Relaxed structures from a DFT study of an O vacancy near the interface of nitrided SiO2 on the polar faces of 4H-SiC

They can include metastable forms and reference structures, such as a clean host or a free molecule. Learned potentials proposed many of the starting structures, and made any amorphous part.

A periodic cell (C83H3N13O61Si122, charge +1, net moment 1 μB), relaxed in r2SCAN:
282
Lattice="11.0972 0 0 -0.4268 11.089 0 -0.4669 -0.38 26.8402" pbc="T T T"
C 7.973 0.707 0.512
C 6.252 6.487 0.536
C 2.01 2.047 0.705
C 10.123 2.944 0.745
C 3.262 7.278 0.68
C 0.221 7.942 0.68
C 1.19 5.047 0.838
N 8.344 8.776 0.825
N 5.389 9.548 0.844
N 4.986 1.364 0.903
N 7.075 3.6 0.918
N 9.222 5.81 0.943
N 2.432 10.237 0.926
N 10.525 10.962 0.865
N 4.154 4.264 0.97
Si 5.012 7.825 1.237
Si 10.024 9.277 1.246
Si 7.085 10.005 1.207
Si 1.557 0.314 1.332
Si 9.716 1.135 1.264
Si 6.663 1.894 1.312
Si 3.734 2.572 1.348
Si 5.814 4.78 1.343
Si 7.977 7.045 1.25
Si 1.981 8.547 1.335
Si 4.123 10.743 1.335
Si 0.748 3.321 1.399
Si 8.762 4.122 1.38
Si 2.915 5.501 1.405
Si -0.186 6.24 1.431
C 7.111 10.024 3.146
C 1.557 0.367 3.228
C 9.668 1.13 3.178
C 6.692 1.853 3.209
C 3.692 2.579 3.244
C 5.834 4.83 3.233
C 7.933 7.041 3.176
C 4.969 7.766 3.162
C 1.976 8.489 3.222
C 10.101 9.228 3.169
C 4.123 10.724 3.227
C 0.725 3.325 3.269
C 8.81 4.079 3.255
C 2.855 5.555 3.274
C -0.149 6.276 3.284
Si 6.258 0.136 3.845
Si 9.647 7.525 3.842
Si 6.677 8.287 3.808
Si 3.694 8.999 3.841
Si 0.695 9.73 3.848
Si 8.816 10.483 3.805
Si 3.266 0.859 3.87
Si 0.28 1.597 3.857
Si 8.387 2.348 3.852
Si 5.407 3.09 3.856
Si 2.432 3.82 3.889
Si 10.522 4.551 3.889
Si 7.529 5.325 3.863
Si 4.562 6.057 3.866
Si 1.563 6.778 3.883
C 9.659 7.526 5.746
C 6.677 8.273 5.73
C 8.818 10.473 5.72
C 6.258 0.131 5.753
C 3.272 0.863 5.768
C 0.282 1.598 5.754
C 8.394 2.344 5.752
C 5.415 3.09 5.755
C 2.428 3.825 5.776
C 10.528 4.559 5.773
C 7.537 5.318 5.758
C 4.561 6.054 5.761
C 1.565 6.781 5.776
C 3.694 8.995 5.753
C 0.705 9.726 5.75
Si 1.563 0.36 6.376
Si 9.672 1.101 6.366
Si 6.69 1.853 6.385
Si 3.712 2.592 6.385
Si 0.718 3.326 6.384
Si 8.813 4.076 6.374
Si 5.836 4.816 6.39
Si 2.858 5.554 6.39
Si -0.152 6.295 6.379
Si 7.958 7.039 6.383
Si 4.98 7.773 6.388
Si 1.99 8.503 6.399
Si 10.095 9.245 6.378
Si 7.112 9.988 6.373
Si 4.126 10.719 6.39
C 1.566 0.358 8.262
C 9.67 1.098 8.25
C 6.687 1.857 8.282
C 3.716 2.598 8.271
C 0.718 3.332 8.269
C 8.807 4.084 8.254
C 5.83 4.816 8.286
C 2.861 5.557 8.274
C -0.154 6.304 8.263
C 7.961 7.038 8.284
C 4.976 7.771 8.287
C 1.988 8.505 8.302
C 10.099 9.252 8.279
C 7.108 9.988 8.275
C 4.122 10.721 8.292
Si 10.077 2.831 8.848
Si -0.134 -0.115 8.916
Si 7.969 0.621 8.914
Si 4.982 1.358 8.925
Si 2.019 2.072 8.874
Si 7.115 3.586 8.918
Si 4.13 4.321 8.933
Si 1.148 5.09 8.874
Si 9.251 5.798 8.914
Si 6.257 6.539 8.927
Si 3.273 7.272 8.942
Si 0.275 8.014 8.935
Si 8.395 8.763 8.92
Si 5.405 9.486 8.93
Si 2.415 10.227 8.942
C 2.03 2.063 10.738
C 10.069 2.833 10.7
C 1.149 5.106 10.74
C -0.126 -0.102 10.825
C 7.969 0.63 10.814
C 4.975 1.362 10.823
C 7.121 3.594 10.816
C 4.131 4.325 10.847
C 9.255 5.798 10.82
C 6.259 6.542 10.827
C 0.262 8.013 10.847
C 8.397 8.776 10.818
C 5.396 9.48 10.834
C 3.264 7.267 10.853
C 2.407 10.225 10.856
Si 0.712 3.335 11.146
Si 9.69 1.142 11.428
Si 6.68 1.872 11.439
Si 8.846 4.064 11.432
Si 7.972 7.047 11.434
Si 1.572 0.392 11.502
Si 3.687 2.599 11.464
Si 5.847 4.821 11.479
Si 2.827 5.54 11.493
Si -0.14 6.276 11.488
Si 4.968 7.749 11.493
Si 1.965 8.492 11.489
Si 10.1 9.278 11.472
Si 7.1 9.999 11.451
Si 4.121 10.725 11.464
C 0.723 3.324 12.87
C 9.711 1.167 13.324
C 6.669 1.882 13.309
C 7.985 7.057 13.299
C 7.094 10.008 13.337
C 3.677 2.608 13.374
C 8.888 4.047 13.35
C 5.893 4.83 13.393
C 2.814 5.5 13.438
C -0.142 6.249 13.445
C 4.954 7.72 13.415
C 1.952 8.479 13.374
C 10.098 9.309 13.381
C 4.122 10.71 13.357
C 1.58 0.413 13.494
Si 0.342 1.836 13.899
Si 8.392 2.357 13.926
Si 2.196 3.733 13.898
Si -0.389 4.38 13.905
Si 7.652 5.332 13.931
Si 3.666 8.98 13.938
Si 8.789 10.551 13.943
Si 6.239 0.162 13.96
Si 3.322 0.888 14.026
Si 5.409 3.13 14.005
Si 9.66 7.585 13.97
Si 6.684 8.264 13.975
Si 4.544 5.962 14.075
Si 1.55 6.728 14.106
Si 0.701 9.74 14.08
C 0.715 3.294 15.195
O 7.952 5.455 15.543
H 6.697 8.259 15.455
O 3.636 0.977 15.649
O 8.383 2.188 15.563
O 3.469 8.941 15.561
O 8.545 10.734 15.575
N 6.29 0.417 15.703
O 4.572 5.688 15.717
N 9.489 7.781 15.681
N 5.368 3.112 15.765
N 0.719 9.427 15.825
N 1.618 6.794 15.886
Si 7.92 0.751 16.2
Si 5.051 1.478 16.327
H 0.697 3.268 16.283
Si 2.117 8.439 16.311
Si 8.991 6.314 16.446
O 10.366 5.441 16.7
Si 10.456 8.787 16.72
Si 5.031 4.505 16.766
Si 0.597 6.263 17.222
O 6.166 5.148 17.746
O 0.003 7.692 17.744
O 7.935 0.854 17.775
O 8.262 6.741 17.791
O 2.563 8.423 17.838
O 9.763 9.719 17.848
O 4.921 1.553 17.948
O 3.931 3.954 17.868
Si 6.92 6.319 18.575
O 1.108 5.662 18.664
O 5.988 7.641 18.697
Si 4.016 2.625 18.814
O 0.306 0.661 18.863
O 2.544 1.998 19.018
Si 10.024 10.486 19.25
Si 7.629 0.374 19.28
O 6.05 10.316 19.315
Si 2.469 8.851 19.381
O 2.095 10.423 19.399
Si 1.748 0.744 19.609
Si 5.55 8.812 19.732
O 9.015 -0.219 19.823
O 7.495 5.803 19.992
O 3.961 8.754 19.977
O 7.393 1.731 20.122
Si 0.714 6.363 20.12
O 1.431 7.842 20.127
O 4.611 2.889 20.294
O 10.181 6.203 20.363
O -0.365 9.811 20.583
O 8.987 3.833 20.888
Si 8.808 5.463 20.887
O 6.225 8.411 21.13
O 1.449 0.85 21.212
Si 7.955 2.659 21.34
O 1.378 5.645 21.427
Si 5.184 2.682 21.797
O 6.629 3.406 21.917
Si 0.247 10.649 21.859
O 5.459 1.113 22.13
O 7.719 10.214 22.224
O 8.411 5.909 22.395
O 8.635 1.708 22.464
Si 6.585 9.113 22.519
O 10.578 0.015 22.826
O 1.306 9.869 22.815
O 4.198 3.233 22.942
Si 9.007 0.229 23.014
Si 1.524 5.826 23.026
O 5.319 9.834 23.211
O 2.596 6.976 23.435
Si 5.3 0.264 23.498
O 7.077 7.963 23.491
O 2.067 4.472 23.689
O 0.11 6.171 23.727
Si 7.746 6.537 23.716
O 3.738 0.264 23.827
Si 3.383 3.73 24.239
Si 2.093 10.361 24.154
O 6.683 5.589 24.496
O 8.638 -0.022 24.589
O 6.161 0.888 24.744
O 8.901 6.847 24.779
Si 3.145 7.555 24.836
O 2.71 9.095 24.937
Si 10.285 6.113 25.049
O 4.74 7.304 24.989
O 1.552 0.147 25.11
O 2.742 2.543 25.144
O 4.362 4.673 25.139
O 0.012 2.233 25.177
O 8.312 2.372 25.287
O 9.962 4.532 25.369
Si 7.619 0.88 25.478
Si 5.417 5.886 25.46
Si 1.469 1.671 25.665
Si 9.764 2.956 25.756
O 2.527 6.718 26.103
O -0.125 7.14 26.134
H 0.781 4.664 26.588

A periodic cell (C83H3N13O61Si122), relaxed in HSE06:
282
Lattice="11.0972 0 0 -0.4268 11.089 0 -0.4669 -0.38 26.8402" pbc="T T T"
C 7.986 0.713 0.537
C 6.26 6.495 0.56
C 2.025 2.057 0.731
C 3.271 7.29 0.704
C 0.223 7.949 0.704
C 10.134 2.952 0.777
N 4.997 1.371 0.935
N 7.085 3.607 0.947
C 1.198 5.057 0.868
N 8.352 8.783 0.855
N 5.397 9.556 0.875
N 10.535 10.969 0.895
N 4.165 4.272 0.998
N 9.229 5.818 0.974
N 2.441 10.244 0.956
Si 7.093 10.01 1.244
Si 9.728 1.14 1.299
Si 6.673 1.902 1.345
Si 7.985 7.054 1.285
Si 5.018 7.832 1.268
Si 10.032 9.282 1.283
Si 1.567 0.319 1.365
Si 3.748 2.581 1.383
Si 0.759 3.33 1.431
Si 8.769 4.131 1.415
Si 5.824 4.788 1.375
Si 2.926 5.512 1.435
Si 1.986 8.55 1.364
Si 4.131 10.75 1.372
Si -0.18 6.249 1.464
C 9.676 1.138 3.203
C 6.701 1.86 3.234
C 7.941 7.05 3.2
C 4.977 7.774 3.185
C 1.982 8.498 3.247
C 10.108 9.236 3.194
C 7.119 10.033 3.171
C 1.565 0.375 3.252
C 3.701 2.587 3.269
C 0.734 3.333 3.294
C 8.819 4.087 3.282
C 5.843 4.839 3.257
C 2.864 5.565 3.297
C -0.141 6.284 3.31
C 4.131 10.732 3.254
Si 6.684 8.295 3.832
Si 8.826 10.489 3.831
Si 6.267 0.143 3.87
Si 3.276 0.866 3.894
Si 0.289 1.604 3.882
Si 8.397 2.355 3.878
Si 5.418 3.098 3.879
Si 2.442 3.828 3.913
Si 10.532 4.559 3.914
Si 7.538 5.333 3.888
Si 4.572 6.065 3.89
Si 1.572 6.786 3.907
Si 9.655 7.533 3.866
Si 3.701 9.005 3.864
Si 0.705 9.736 3.871
C 6.684 8.283 5.747
C 8.824 10.482 5.739
C 6.265 0.14 5.771
C 3.278 0.872 5.785
C 0.289 1.607 5.772
C 8.401 2.353 5.771
C 5.423 3.1 5.771
C 2.435 3.835 5.793
C 10.535 4.568 5.792
C 7.543 5.328 5.776
C 4.569 6.064 5.779
C 1.572 6.79 5.793
C 9.665 7.536 5.763
C 3.701 9.003 5.769
C 0.712 9.735 5.767
Si 1.569 0.369 6.391
Si 9.678 1.111 6.381
Si 6.696 1.863 6.401
Si 3.718 2.602 6.4
Si 0.723 3.336 6.399
Si 8.818 4.087 6.389
Si 5.841 4.827 6.405
Si 2.864 5.564 6.404
Si -0.147 6.306 6.393
Si 7.963 7.05 6.398
Si 4.985 7.784 6.403
Si 1.995 8.513 6.413
Si 10.1 9.256 6.393
Si 7.117 9.999 6.388
Si 4.131 10.729 6.404
C 1.574 0.366 8.271
C 9.678 1.105 8.26
C 6.694 1.865 8.292
C 3.724 2.606 8.28
C 0.725 3.34 8.281
C 8.814 4.093 8.264
C 5.837 4.824 8.296
C 2.869 5.565 8.284
C -0.147 6.313 8.272
C 7.969 7.047 8.295
C 4.983 7.779 8.298
C 1.995 8.513 8.312
C 10.106 9.26 8.29
C 7.115 9.996 8.286
C 4.129 10.729 8.302
Si -0.128 -0.104 8.921
Si 7.974 0.631 8.919
Si 4.987 1.368 8.929
Si 2.026 2.081 8.876
Si 10.081 2.841 8.851
Si 7.119 3.596 8.922
Si 4.134 4.33 8.938
Si 1.153 5.101 8.877
Si 9.256 5.808 8.918
Si 6.262 6.549 8.932
Si 3.278 7.282 8.947
Si 0.28 8.024 8.939
Si 8.4 8.774 8.925
Si 5.41 9.497 8.935
Si 2.42 10.237 8.946
C 2.038 2.071 10.737
C 10.075 2.84 10.7
C 1.157 5.114 10.74
C -0.118 -0.094 10.827
C 7.977 0.638 10.817
C 4.982 1.369 10.825
C 7.128 3.601 10.819
C 9.262 5.806 10.822
C 6.266 6.548 10.83
C 0.269 8.021 10.849
C 8.404 8.784 10.82
C 5.403 9.487 10.837
C 4.138 4.333 10.85
C 3.27 7.273 10.855
C 2.414 10.231 10.859
Si 0.723 3.339 11.13
Si 9.699 1.148 11.42
Si 6.689 1.877 11.431
Si 8.856 4.068 11.425
Si 7.982 7.053 11.426
Si 7.108 10.005 11.443
Si 1.581 0.398 11.495
Si 3.696 2.604 11.456
Si 5.856 4.826 11.473
Si 2.836 5.545 11.488
Si -0.13 6.281 11.481
Si 4.976 7.754 11.486
Si 1.974 8.497 11.481
Si 10.108 9.284 11.464
Si 4.13 10.73 11.457
C 0.727 3.334 12.854
C 9.718 1.176 13.318
C 6.673 1.891 13.303
C 8.895 4.055 13.343
C 7.992 7.066 13.292
C 7.099 10.018 13.329
C 3.68 2.617 13.368
C 5.9 4.837 13.39
C 2.818 5.506 13.434
C -0.138 6.256 13.439
C 4.959 7.725 13.41
C 1.957 8.485 13.37
C 10.103 9.317 13.375
C 4.127 10.716 13.351
C 1.585 0.422 13.488
Si 6.245 0.17 13.944
Si 0.349 1.845 13.878
Si 8.399 2.362 13.91
Si 2.201 3.738 13.877
Si -0.382 4.385 13.884
Si 7.662 5.339 13.917
Si 3.673 8.985 13.926
Si 8.794 10.56 13.928
Si 3.329 0.896 14.01
Si 5.414 3.135 13.991
Si 9.669 7.59 13.955
Si 6.691 8.272 13.959
Si 4.55 5.966 14.062
Si 1.555 6.732 14.092
Si 0.708 9.747 14.062
C 0.721 3.301 15.168
H 6.708 8.271 15.439
O 8.388 2.195 15.549
O 7.968 5.465 15.529
O 3.473 8.94 15.55
O 3.643 0.985 15.635
O 8.546 10.742 15.562
N 6.295 0.428 15.69
O 4.575 5.687 15.709
N 9.501 7.788 15.672
N 5.37 3.119 15.757
N 0.726 9.432 15.808
N 1.618 6.798 15.879
Si 7.923 0.76 16.175
Si 5.055 1.486 16.307
H 0.701 3.272 16.256
Si 2.116 8.443 16.286
Si 9.001 6.324 16.43
O 10.37 5.449 16.703
Si -0.626 8.792 16.703
Si 5.037 4.509 16.752
Si 0.599 6.274 17.212
O 6.169 5.157 17.735
O 0.007 7.699 17.735
O 7.943 0.859 17.754
O 8.262 6.75 17.773
O 2.554 8.441 17.818
O 9.804 9.733 17.84
O 4.921 1.558 17.931
O 3.951 3.959 17.872
Si 6.93 6.32 18.561
O 1.105 5.676 18.663
O 5.999 7.638 18.708
Si 4.024 2.623 18.802
O 0.301 0.686 18.875
O 2.549 2.001 19.003
Si 7.636 0.369 19.249
Si 10.035 10.497 19.244
O 6.053 10.318 19.284
Si 2.465 8.861 19.357
O 2.084 10.43 19.392
Si 1.75 0.755 19.602
Si 5.55 8.823 19.717
O 9.012 -0.241 19.797
O 3.959 8.766 19.946
O 7.512 5.8 19.974
O 7.406 1.717 20.107
Si 0.717 6.374 20.117
O 1.431 7.854 20.111
O 4.601 2.865 20.296
O 10.187 6.195 20.372
O -0.359 9.845 20.593
O 8.989 3.823 20.875
Si 8.812 5.452 20.88
O 6.208 8.454 21.128
O 1.467 0.871 21.206
Si 7.955 2.649 21.323
O 1.379 5.683 21.439
Si 5.186 2.678 21.796
O 6.63 3.403 21.884
Si 0.257 10.684 21.864
O 5.472 1.119 22.152
O 7.77 10.191 22.239
O 8.401 5.883 22.388
O 8.618 1.703 22.457
Si 6.607 9.119 22.52
O 10.591 0.062 22.827
O 1.311 9.91 22.827
Si 9.017 0.238 23.023
O 4.223 3.238 22.952
Si 1.535 5.837 23.039
O 5.369 9.857 23.237
Si 5.327 0.277 23.524
O 2.602 6.981 23.463
O 7.077 7.94 23.461
O 2.097 4.473 23.661
Si 7.751 6.523 23.712
O 3.767 0.261 23.848
O 0.133 6.158 23.766
Si 3.4 3.741 24.244
Si 2.106 10.379 24.169
O 6.688 5.6 24.517
O 8.643 -0.009 24.593
O 6.182 0.904 24.767
O 8.917 6.844 24.753
Si 3.15 7.563 24.865
O 2.709 9.102 24.938
O 4.744 7.31 25.01
O 1.576 0.172 25.124
O 4.37 4.687 25.145
Si 10.292 6.117 25.078
O 0.031 2.254 25.212
O 2.749 2.564 25.152
O 8.338 2.373 25.313
O 9.966 4.54 25.404
Si 7.638 0.887 25.507
Si 5.424 5.897 25.486
Si 1.487 1.69 25.695
Si 9.78 2.965 25.797
O 2.535 6.746 26.136
O -0.148 7.145 26.167
H 0.784 4.674 26.619

A periodic cell (C83H3N13O61Si122, charge -1, net moment 1 μB), relaxed in HSE06:
282
Lattice="11.0972 0 0 -0.4268 11.089 0 -0.4669 -0.38 26.8402" pbc="T T T"
C 7.979 0.708 0.534
C 6.25 6.482 0.549
C 2.02 2.054 0.728
C 3.275 7.293 0.708
C 0.22 7.945 0.706
C 10.126 2.952 0.775
N 8.354 8.785 0.841
N 4.99 1.378 0.932
N 7.078 3.605 0.943
C 1.189 5.055 0.866
N 5.38 9.564 0.858
N 10.526 10.967 0.892
N 4.154 4.273 0.99
N 9.216 5.82 0.975
N 2.427 10.244 0.953
Si 7.081 9.988 1.249
Si 9.721 1.139 1.3
Si 6.671 1.901 1.346
Si 7.961 7.068 1.288
Si 5.037 7.835 1.277
Si 10.025 9.28 1.272
Si 1.553 0.32 1.366
Si 3.741 2.584 1.381
Si 0.752 3.327 1.43
Si 8.761 4.128 1.415
Si 5.814 4.788 1.365
Si 2.921 5.513 1.434
Si 1.981 8.547 1.364
Si 4.123 10.752 1.363
Si -0.191 6.245 1.464
C 9.668 1.133 3.205
C 6.692 1.857 3.231
C 7.933 7.045 3.201
C 4.965 7.771 3.191
C 1.973 8.497 3.244
C 10.099 9.232 3.191
C 7.11 10.029 3.174
C 4.124 10.728 3.249
C 1.558 0.374 3.253
C 3.694 2.584 3.269
C 0.725 3.332 3.295
C 8.811 4.083 3.281
C 5.837 4.837 3.254
C 2.857 5.56 3.297
C -0.146 6.283 3.31
Si 6.674 8.291 3.807
Si 8.815 10.486 3.823
Si 6.261 0.139 3.861
Si 3.271 0.86 3.888
Si 0.28 1.601 3.871
Si 8.388 2.349 3.865
Si 5.414 3.093 3.872
Si 2.434 3.826 3.903
Si 10.521 4.559 3.906
Si 7.537 5.33 3.883
Si 4.562 6.065 3.881
Si 1.567 6.784 3.896
Si 9.646 7.523 3.861
Si 3.692 8.998 3.857
Si 0.697 9.731 3.863
C 6.679 8.274 5.741
C 8.819 10.475 5.737
C 6.26 0.132 5.768
C 3.273 0.866 5.784
C 0.284 1.602 5.769
C 8.396 2.346 5.767
C 5.418 3.092 5.769
C 2.43 3.828 5.79
C 10.53 4.562 5.79
C 7.537 5.32 5.776
C 4.564 6.055 5.777
C 1.567 6.784 5.79
C 9.66 7.53 5.762
C 3.696 8.998 5.768
C 0.706 9.729 5.765
Si 1.563 0.363 6.381
Si 9.672 1.104 6.37
Si 6.691 1.856 6.39
Si 3.713 2.596 6.391
Si 0.718 3.33 6.389
Si 8.812 4.08 6.379
Si 5.836 4.82 6.397
Si 2.859 5.558 6.394
Si -0.152 6.3 6.383
Si 7.956 7.045 6.388
Si 4.982 7.777 6.391
Si 1.99 8.508 6.403
Si 10.095 9.249 6.385
Si 7.111 9.989 6.377
Si 4.126 10.723 6.396
C 1.567 0.36 8.268
C 9.672 1.1 8.257
C 6.688 1.86 8.289
C 3.718 2.601 8.277
C 0.719 3.334 8.279
C 8.808 4.087 8.261
C 5.831 4.819 8.296
C 2.862 5.56 8.281
C -0.153 6.307 8.269
C 7.963 7.041 8.293
C 4.977 7.773 8.294
C 1.989 8.508 8.309
C 10.1 9.255 8.29
C 7.109 9.989 8.283
C 4.123 10.723 8.3
Si 10.074 2.835 8.843
Si -0.134 -0.11 8.913
Si 7.968 0.625 8.91
Si 4.981 1.363 8.921
Si 2.019 2.075 8.868
Si 7.113 3.59 8.914
Si 4.128 4.325 8.931
Si 1.147 5.096 8.869
Si 9.249 5.803 8.909
Si 6.256 6.543 8.924
Si 3.272 7.276 8.937
Si 0.274 8.019 8.931
Si 8.394 8.768 8.917
Si 5.404 9.491 8.926
Si 2.414 10.231 8.937
C 2.031 2.065 10.734
C 10.069 2.834 10.696
C 1.151 5.109 10.737
C -0.124 -0.099 10.825
C 7.97 0.632 10.813
C 4.976 1.364 10.822
C 7.121 3.596 10.815
C 4.131 4.327 10.848
C 9.256 5.8 10.818
C 6.26 6.543 10.828
C 0.263 8.016 10.846
C 8.397 8.778 10.818
C 5.396 9.482 10.834
C 3.264 7.268 10.852
C 2.407 10.226 10.856
Si 0.717 3.334 11.123
Si 9.692 1.143 11.413
Si 6.684 1.872 11.424
Si 3.689 2.598 11.449
Si 8.85 4.062 11.417
Si 7.975 7.047 11.419
Si 7.102 9.999 11.435
Si 4.124 10.724 11.449
Si 1.575 0.393 11.486
Si 5.85 4.821 11.465
Si 2.83 5.54 11.48
Si -0.136 6.275 11.473
Si 4.97 7.749 11.479
Si 1.968 8.491 11.474
Si 10.101 9.279 11.456
C 0.721 3.328 12.849
C 9.712 1.17 13.314
C 6.667 1.885 13.299
C 8.889 4.049 13.339
C 7.986 7.06 13.288
C 7.092 10.012 13.326
C 4.12 10.711 13.347
C 3.674 2.612 13.365
C 5.894 4.832 13.387
C 2.812 5.501 13.432
C -0.144 6.251 13.436
C 4.953 7.72 13.407
C 1.95 8.48 13.367
C 10.097 9.311 13.371
C 1.579 0.416 13.484
Si 6.239 0.164 13.936
Si 0.343 1.839 13.872
Si 8.393 2.357 13.903
Si 2.195 3.733 13.871
Si -0.388 4.379 13.876
Si 7.656 5.333 13.911
Si 9.663 7.584 13.948
Si 3.667 8.979 13.92
Si 8.789 10.554 13.921
Si 3.323 0.89 14.003
Si 5.408 3.129 13.984
Si 6.685 8.265 13.952
Si 4.544 5.96 14.056
Si 1.549 6.727 14.086
Si 0.702 9.742 14.055
C 0.714 3.295 15.163
H 6.703 8.263 15.433
O 8.382 2.189 15.544
O 7.962 5.459 15.526
O 3.467 8.934 15.546
O 3.636 0.979 15.631
O 8.54 10.736 15.558
N 6.288 0.422 15.685
O 4.569 5.682 15.705
N 9.496 7.782 15.667
N 5.365 3.113 15.752
N 0.72 9.428 15.804
N 1.611 6.793 15.877
Si 7.916 0.755 16.168
Si 5.049 1.48 16.299
H 0.694 3.267 16.251
Si 2.109 8.438 16.279
Si 8.994 6.319 16.424
Si 5.031 4.502 16.745
O 10.362 5.445 16.705
Si -0.631 8.787 16.697
Si 0.592 6.271 17.21
O 7.936 0.854 17.747
O 6.161 5.152 17.732
O -0.001 7.696 17.732
O 8.255 6.745 17.767
O 2.545 8.441 17.813
O 9.796 9.727 17.835
O 4.915 1.55 17.925
O 3.946 3.953 17.867
Si 6.923 6.316 18.556
O 1.098 5.674 18.661
O 5.992 7.636 18.701
Si 4.019 2.616 18.797
O 0.298 0.679 18.863
O 2.543 1.996 18.996
Si 7.631 0.367 19.243
Si 10.03 10.492 19.238
O 6.048 10.313 19.277
Si 2.459 8.858 19.353
O 2.083 10.428 19.392
Si 1.743 0.751 19.598
Si 5.545 8.819 19.713
O 9.007 -0.242 19.789
O 3.954 8.76 19.938
O 7.505 5.797 19.968
O 7.4 1.715 20.097
Si 0.708 6.372 20.118
O 1.423 7.853 20.105
O 4.597 2.855 20.288
O 10.177 6.193 20.365
O -0.363 9.843 20.585
O 8.98 3.819 20.864
Si 8.803 5.448 20.879
O 6.205 8.45 21.121
O 1.452 0.872 21.198
Si 7.948 2.645 21.317
O 1.369 5.685 21.437
Si 5.178 2.67 21.793
O 6.622 3.399 21.874
Si 0.249 10.682 21.862
O 5.474 1.113 22.144
O 7.762 10.189 22.227
O 8.614 1.697 22.445
O 8.39 5.874 22.384
Si 6.603 9.115 22.517
O 10.579 0.055 22.819
O 1.308 9.91 22.817
O 4.209 3.228 22.939
Si 9.006 0.233 23.024
Si 1.526 5.835 23.043
O 5.362 9.851 23.226
O 7.078 7.933 23.449
Si 5.325 0.273 23.522
O 2.594 6.977 23.46
O 2.086 4.464 23.643
Si 7.743 6.513 23.715
O 3.761 0.26 23.827
O 0.123 6.154 23.763
Si 3.388 3.733 24.237
Si 2.104 10.378 24.165
O 6.679 5.59 24.51
O 8.628 -0.019 24.586
O 8.914 6.839 24.744
O 6.18 0.9 24.757
Si 3.152 7.557 24.864
O 2.716 9.1 24.919
O 4.744 7.296 24.989
O 1.57 0.17 25.111
O 2.736 2.554 25.135
O 4.359 4.681 25.123
Si 10.286 6.111 25.085
O 0.023 2.246 25.207
O 8.338 2.362 25.299
O 9.959 4.532 25.39
Si 7.633 0.881 25.518
Si 5.418 5.883 25.491
Si 1.477 1.685 25.699
Si 9.774 2.959 25.803
O 2.535 6.75 26.133
O -0.152 7.142 26.163
H 0.775 4.673 26.617
